Relaxed surfaces of B7N7Mo4SeS7Br3NiCoCl3Mn (P3)

Miller indices refer to the conventional cell with roughly a = 6.5 Å, c = 31.1 Å. A slab's termination, or an adsorbate's site, needn't be the most stable one. Unless it was free, the lattice is the bulk crystal's, which may come from another functional.

A (0001) slab (14 B, 6 Br, 6 Cl, 2 Co, 2 Mn, 8 Mo, 14 N, 2 Ni, 14 S and 2 Se atoms), relaxed in r2SCAN+rVV10 with the first 35 atoms held:
70
Lattice="6.5237 0 0 -3.2618 5.6497 0 0 0 42.4587" pbc="T T F"
Mo 0.001 1.901 12.256
Mo 3.262 1.883 12.258
Mo -1.616 4.699 12.256
Mo 1.616 4.7 12.256
S 0 0 13.757
S 3.261 0.002 13.79
S 1.633 2.824 13.79
S 4.891 2.823 13.79
S -0.003 1.881 16.856
S 3.262 1.883 16.891
S -1.631 4.712 16.856
S 1.634 4.706 16.856
Mo 0 0 18.389
Mo -1.618 2.836 18.391
Mo 1.615 2.83 18.391
Mo 0.004 5.633 18.391
S -0.008 1.883 19.914
S -1.627 4.715 19.914
S 1.635 4.701 19.914
Se 3.262 1.883 20.081
Br 4.358 0.033 23.368
Br 1.112 1.859 23.368
Br 4.316 3.757 23.368
Ni 0 0 24.752
Ni 3.262 1.883 24.76
Co 0 3.766 24.754
Br 2.158 0.019 26.137
Br 5.429 1.859 26.137
Br 2.199 3.772 26.137
Cl 4.315 0.053 29.237
Cl 1.15 1.886 29.237
Cl 4.32 3.711 29.237
Mn 0 0 30.533
Co 3.262 1.883 30.532
Mn 0 3.766 30.541
N 1.398 0.269 7.285
B 2.797 0.538 7.288
N 5.591 1.076 7.285
B 0.466 1.346 7.279
N 3.262 1.883 7.304
B 4.66 2.153 7.288
N 0.931 2.69 7.264
B 2.329 2.959 7.288
N -1.398 3.498 7.264
B 0 3.766 7.262
N 2.796 4.304 7.285
B -2.329 4.573 7.279
N 0.467 5.111 7.264
B 1.863 5.38 7.279
Se 0 0 10.573
S 3.26 0.002 10.73
S 1.633 2.825 10.73
S 4.892 2.822 10.73
Cl 2.204 0.057 31.833
Cl 5.373 1.88 31.833
Cl 2.209 3.713 31.833
N 0.466 1.345 35.145
N 0 3.766 35.129
N -2.33 4.573 35.145
N 1.864 5.381 35.145
B 1.399 0.269 35.156
N 2.796 0.538 35.185
B 5.591 1.077 35.156
B 3.262 1.883 35.19
N 4.66 2.152 35.185
B 0.933 2.69 35.152
N 2.33 2.959 35.185
B -1.398 3.497 35.152
B 2.796 4.304 35.156
B 0.466 5.112 35.152

A (0001) slab (14 B, 6 Br, 6 Cl, 2 Co, 2 Mn, 8 Mo, 14 N, 2 Ni, 14 S and 2 Se atoms), relaxed in r2SCAN+rVV10 with the first 30 atoms held:
70
Lattice="6.5237 0 0 -3.2618 5.6497 0 0 0 42.4471" pbc="T T F"
S -0.003 1.881 13.573
S 3.262 1.883 13.607
S -1.631 4.712 13.573
S 1.634 4.706 13.573
Mo 0 0 15.105
Mo -1.618 2.836 15.107
Mo 1.615 2.83 15.107
Mo 0.004 5.633 15.107
S -0.008 1.883 16.631
S -1.627 4.715 16.631
S 1.635 4.701 16.631
Se 3.262 1.883 16.798
Br 4.358 0.033 20.085
Br 1.112 1.859 20.085
Br 4.316 3.757 20.085
Ni 0 0 21.468
Ni 3.262 1.883 21.476
Co 0 3.766 21.47
Br 2.158 0.019 22.853
Br 5.429 1.859 22.853
Br 2.199 3.772 22.853
Cl 4.315 0.053 25.953
Cl 1.15 1.886 25.953
Cl 4.32 3.711 25.953
Mn 0 0 27.249
Co 3.262 1.883 27.248
Mn 0 3.766 27.257
Cl 2.204 0.056 28.549
Cl 5.373 1.88 28.549
Cl 2.209 3.713 28.549
Se 0 0 7.276
S 3.262 0 7.438
S -1.631 2.825 7.438
S 1.631 2.825 7.438
Mo 0 1.9 8.963
Mo 3.262 1.883 8.965
Mo -1.616 4.7 8.963
Mo 1.616 4.7 8.963
S 0 0 10.462
S 3.262 0.002 10.497
S 1.633 2.824 10.497
S 4.891 2.824 10.497
N 0.466 1.345 31.838
B 0.933 2.69 31.847
B -1.398 3.497 31.847
N 0 3.766 31.822
N -2.33 4.573 31.838
B 0.466 5.112 31.847
N 1.864 5.381 31.838
B 1.399 0.269 31.85
N 2.796 0.538 31.877
B 5.591 1.077 31.85
B 3.262 1.883 31.884
N 4.66 2.152 31.877
N 2.33 2.959 31.877
B 2.796 4.304 31.85
N 1.398 0.269 35.136
B 2.796 0.538 35.134
N 5.592 1.076 35.136
B 0.466 1.345 35.134
N 3.262 1.883 35.138
B 4.66 2.152 35.134
N 0.932 2.69 35.135
B 2.33 2.959 35.134
N -1.398 3.497 35.135
B 0 3.766 35.133
N 2.796 4.305 35.136
B -2.33 4.574 35.134
N 0.466 5.112 35.135
B 1.864 5.381 35.134
